Relaxed surfaces of Ni3V2O8 (Cmce)

Miller indices refer to the conventional cell with roughly a = 5.9 Å, b = 11.4 Å, c = 8.2 Å. A slab's termination, or an adsorbate's site, needn't be the most stable one. Unless it was free, the lattice is the bulk crystal's, which may come from another functional.

A (110) slab (12 Ni, 32 O and 8 V atoms, net moment 8 μB), relaxed in r2SCAN:
52
Lattice="6.3992 0 0 -0.0025 8.1941 0 0 0 26.0907" pbc="T T F"
O 0.247 3.873 7.164
O 4.786 2.113 7.912
V 6.133 3.039 8.409
O 2.793 4.213 8.54
Ni 3.066 2.334 8.573
O 1.151 1.897 9.013
O 1.022 6.309 9.215
Ni 0.923 0.008 9.324
O 5.639 4.148 9.704
V 2.251 5.157 9.789
Ni 5.514 6.083 9.817
O 5.434 8.113 9.844
O 3.482 1.846 10.429
O 3.618 6.037 10.418
O 1.58 4.101 10.981
V 4.794 0.947 11.074
Ni 1.637 2.086 11.089
O 1.482 0.061 11.195
O 6.04 2.067 11.698
Ni 6.069 4.091 11.686
O 6.073 6.122 11.79
O 4.152 4.119 12.444
Ni 4.076 6.154 12.359
O 4.245 8.179 12.359
V 0.916 7.235 12.451
O 2.136 2.229 13.013
O 2.225 6.326 13.078
O 0.214 0.02 13.645
V 3.446 3.138 13.637
Ni 0.281 2.058 13.73
O 0.116 4.086 13.736
O 4.688 2.026 14.302
O 4.721 6.165 14.394
Ni 4.689 8.188 14.405
O 2.874 4.159 14.887
V 5.965 5.046 15.02
Ni 2.727 6.188 15.007
O 2.78 0.01 15.11
O 0.745 1.948 15.672
O 0.879 5.945 15.667
O 5.314 4.021 16.249
V 2.113 1.069 16.302
Ni 5.251 1.995 16.277
O 5.126 0.057 16.384
Ni 3.422 4.118 16.76
O 3.34 2.224 16.877
O 3.21 6.011 17.077
Ni 1.279 6.443 17.519
O 1.575 0.127 17.552
V 4.623 7.147 17.682
O 5.967 6.219 18.187
O 4.112 7.99 18.923

A (131) slab (24 Ni, 64 O and 16 V atoms, net moment 16 μB), relaxed in r2SCAN:
104
Lattice="10.0799 0 0 4.9469 9.1463 0 0 0 27.9385" pbc="T T F"
O 8.425 6.665 7.367
O 5.188 3.028 8.032
Ni 4.499 4.722 8.03
O 5.56 6.177 8.098
O 10.875 6.146 8.304
V 9.216 6.407 8.717
O 6.45 8.639 8.864
O 7.551 2.113 9.212
O 2.433 2.256 9.254
O 3.143 4.905 9.331
Ni 12.348 6.628 9.277
V 5.563 7.33 9.351
Ni 3.071 0.382 9.547
V 5.892 2.578 9.498
O 13.913 7.811 9.519
O 8.461 4.979 9.554
O 9.146 7.928 9.687
Ni 8.356 0.424 9.785
Ni 9.131 3.204 9.948
O 4.895 1.269 10.189
V 2.374 3.582 10.217
O 9.883 1.39 10.413
O 5.838 3.903 10.576
O 10.835 3.979 10.627
O 6.263 6.719 10.832
Ni 10.613 8.617 10.759
O 11.665 6.977 11.059
Ni 7.391 5.103 11.208
O 7.281 0.536 11.4
O 2.363 0.591 11.395
V 0.744 0.978 11.822
O 3.257 3.232 11.75
O 8.258 3.24 11.794
Ni 4.045 1.37 12.148
O 3.946 5.989 12.187
O 8.981 5.994 12.197
Ni 4.886 4.161 12.44
V 7.342 1.867 12.491
Ni 9.903 4.174 12.497
V 12.428 6.465 12.527
O 9.702 8.681 12.473
O 4.916 8.773 12.564
Ni 5.666 6.943 12.737
O 5.735 2.339 12.769
O 10.819 2.366 12.819
O 6.504 5.089 13.172
O 11.53 5.091 13.229
V 8.966 7.33 13.248
Ni 2.349 3.259 13.637
O 7.343 7.715 13.6
O 12.418 7.741 13.651
O 8.093 1.365 13.942
O 3.326 1.548 13.996
O 3.947 4.318 14.288
O 9.023 4.344 14.338
Ni 14.017 8.8 14.302
V 7.4 4.728 14.691
O 4.835 6.968 14.71
O 9.862 6.97 14.766
O 0.599 0.546 15.12
O 5.684 0.573 15.169
Ni 10.7 5.115 15.202
V 4.077 1.045 15.447
O 11.449 3.286 15.375
V 3.937 5.594 15.411
Ni 6.462 7.885 15.441
O 6.663 3.377 15.466
Ni 11.479 7.897 15.498
O 7.385 6.064 15.742
Ni 7.373 1.543 15.791
O 12.419 6.069 15.751
V 10.674 1.934 16.116
O 8.108 8.818 16.144
O 13.108 8.827 16.188
O 9.056 2.321 16.544
O 4.138 2.377 16.538
Ni 8.974 6.955 16.73
O 4.701 5.082 16.88
O 10.102 5.34 17.106
Ni 5.753 3.442 17.179
O 5.53 8.08 17.311
O 10.527 8.155 17.363
O 1.535 1.522 17.525
O 6.524 1.643 17.75
V 13.992 8.476 17.721
Ni 7.234 8.854 17.99
Ni 3.062 2.488 18.153
O 7.219 4.13 18.252
V 5.527 0.335 18.441
Ni 8.348 2.531 18.391
O 2.452 4.247 18.419
O 7.904 7.079 18.385
V 10.803 4.729 18.587
O 13.223 7.153 18.608
O 8.985 0.656 18.685
O 3.867 0.799 18.726
Ni 4.018 5.431 18.662
O 9.916 3.419 19.074
V 7.15 5.652 19.221
O 5.49 5.913 19.634
O 10.806 5.881 19.841
Ni 11.866 7.337 19.908
O 11.177 9.03 19.906
O 7.94 5.394 20.571

A (130) slab (24 Ni, 64 O and 16 V atoms, net moment 16 μB), relaxed in r2SCAN:
104
Lattice="8.1941 0 0 0.0059 10.4882 0 0 0 28.8837" pbc="T T F"
O 0.089 5.037 7.382
O 6.194 6.691 7.376
Ni 1.667 4.398 7.917
O 2.044 2.615 8.075
V 7.273 6.069 8.352
O 0.3 0.546 8.463
O 6.003 9.205 8.919
O 0.154 7.424 8.954
Ni 7.876 9.303 8.999
V 1.077 1.822 9.217
O 3.819 7.535 9.166
Ni 1.998 7.14 9.409
O 2.29 5.218 9.518
O 6.419 5.142 9.63
O 0.02 2.971 9.981
V 4.919 8.509 9.991
O 4.228 3.232 10.119
Ni 6.256 3.244 10.089
O 2.174 1.182 10.502
Ni 4.179 1.244 10.599
O 6.132 1.291 10.596
O 3.968 9.806 10.7
V 3.193 4.423 10.791
O 0.038 9.852 10.864
Ni 2.032 9.719 11.045
O 5.875 7.691 11.229
O 1.873 7.77 11.243
Ni 6.163 5.761 11.502
O 4.116 5.567 11.616
V 7.227 0.504 11.693
O 0.018 5.753 11.711
Ni 0.042 3.7 11.997
O 2.062 3.71 11.98
O 6.22 3.72 12.068
O 0.05 1.7 12.376
Ni 2.065 1.686 12.511
O 4.084 1.842 12.49
V 0.972 6.942 12.463
O 2.204 10.225 12.921
O 6.31 10.181 12.901
Ni 6.137 8.219 13.138
V 5.103 2.966 13.262
O 8.17 8.061 13.271
O 4.108 8.222 13.361
O 2.1 6.189 13.634
Ni 4.11 6.192 13.626
O 6.118 6.188 13.601
O 4.104 4.172 13.934
O 0.054 4.307 13.966
Ni 2.07 4.158 14.067
V 3.142 9.407 14.109
O 1.913 2.198 14.418
O 6.01 2.145 14.464
Ni 6.165 0.183 14.82
V 7.237 5.423 14.771
O 4.145 0.035 14.913
O 0.007 0.175 14.948
Ni 0.014 8.641 15.256
O 2.023 8.643 15.281
O 6.199 8.642 15.25
O 0.007 6.606 15.522
V 1.006 1.379 15.622
O 4.075 6.771 15.614
Ni 2.038 6.615 15.74
O 6.299 4.606 15.959
O 2.212 4.65 15.983
O 8.18 2.502 16.399
Ni 6.165 2.659 16.368
V 5.069 7.892 16.421
O 4.15 2.64 16.508
O 2.121 0.623 16.813
Ni 4.138 0.641 16.889
O 6.158 0.634 16.9
V 3.135 3.838 17.19
O 4.115 9.082 17.173
O 0.026 9.264 17.264
Ni 2.069 9.065 17.387
O 5.969 7.061 17.641
O 1.78 7.135 17.653
Ni 6.12 5.11 17.835
O 4.134 4.981 18.023
V 7.297 10.41 18.088
O 8.056 5.024 18.185
Ni 0.087 3.095 18.288
O 2.04 3.05 18.284
O 6.272 3.16 18.382
O 0.135 1.108 18.763
Ni 2.165 1.096 18.792
O 4.119 1.367 18.899
V 0.818 6.32 18.889
O 2.331 9.686 19.255
O 6.392 9.621 19.362
Ni 6.102 7.7 19.468
V 5.176 2.516 19.666
O 7.921 7.304 19.715
Ni 3.77 5.518 19.884
O 1.898 5.621 19.961
O 4.26 7.403 19.953
O 4.396 3.789 20.422
V 3.182 8.76 20.54
O 6.147 1.727 20.808
Ni 5.765 10.432 20.967
O 2.1 8.143 21.515
O 4.187 9.801 21.505

A (111) slab (18 Ni, 48 O and 12 V atoms, net moment 12 μB), relaxed in r2SCAN with the first 30 atoms held:
78
Lattice="6.3992 0 0 2.6952 9.713 0 0 0 27.7713" pbc="T T F"
O 6.247 1.538 11.607
Ni 3.699 4.107 11.684
Ni 5.047 8.964 11.684
O 7.551 6.677 11.76
O 1.788 3.684 12.315
Ni 5.683 6.172 12.255
O 3.139 8.573 12.336
O 2.355 0.947 12.767
O 3.694 5.806 12.763
V 2.44 7.095 12.816
Ni 0.362 0.642 13.313
O 4.183 3.053 13.378
O 5.532 7.876 13.36
O 6.202 5.005 13.79
V 3.609 1.54 13.913
V 1.091 3.872 13.859
O 4.898 0.407 13.981
O 6.917 2.359 14.393
O 8.263 7.249 14.411
Ni 4.338 4.769 14.459
O 2.345 4.465 15.004
V 4.955 8.03 14.956
O 3.702 9.319 15.008
O 4.257 6.551 15.436
O 2.912 1.728 15.456
Ni 8.112 8.953 15.516
O 6.244 8.448 16.011
Ni 1.001 1.305 16.088
Ni 2.349 6.161 16.088
O 4.853 3.874 16.164
O 3.8 9.463 7.38
Ni 4.948 2.058 7.673
O 3.088 1.794 7.762
O 4.278 6.561 8.001
Ni 8.471 9.018 8.032
O 6.477 8.796 8.235
V 2.453 0.204 8.308
O 5.036 3.757 8.358
O 5.611 0.958 9
Ni 3.099 3.478 8.972
O 6.886 5.803 9.015
O 2.413 7.822 9.442
O 1.231 3.187 9.511
V 6.319 4.341 9.503
V 3.747 6.678 9.492
O 1.948 0.354 9.937
O 3.193 5.106 10.011
Ni 6.969 7.526 9.985
V 4.942 1.102 10.612
O 3.703 2.386 10.61
O 5.078 7.287 10.605
Ni 1.717 2.043 11.088
O 5.615 4.519 11.056
O 6.968 9.346 11.069
O 5.482 0.867 16.721
Ni 2.997 3.366 16.691
O 6.862 5.822 16.715
O 1.03 2.992 17.14
V 6.184 4.306 17.158
O 2.383 7.858 17.222
Ni 6.782 7.569 17.699
O 1.523 0.26 17.8
O 2.771 5.062 17.822
V 4.771 1.087 18.277
O 3.429 2.188 18.253
V 3.683 8.449 18.313
O 4.973 7.301 18.362
O 5.622 4.432 18.707
Ni 1.497 2.042 18.838
O 6.933 9.212 18.913
O 5.994 1.656 19.247
V 2.287 5.136 19.463
Ni 5.333 5.972 19.736
O 7.299 6.416 19.68
O 1.756 3.637 19.939
O 3.188 8.581 19.932
Ni 7.83 8.152 20.159
O 3.609 5.637 20.402
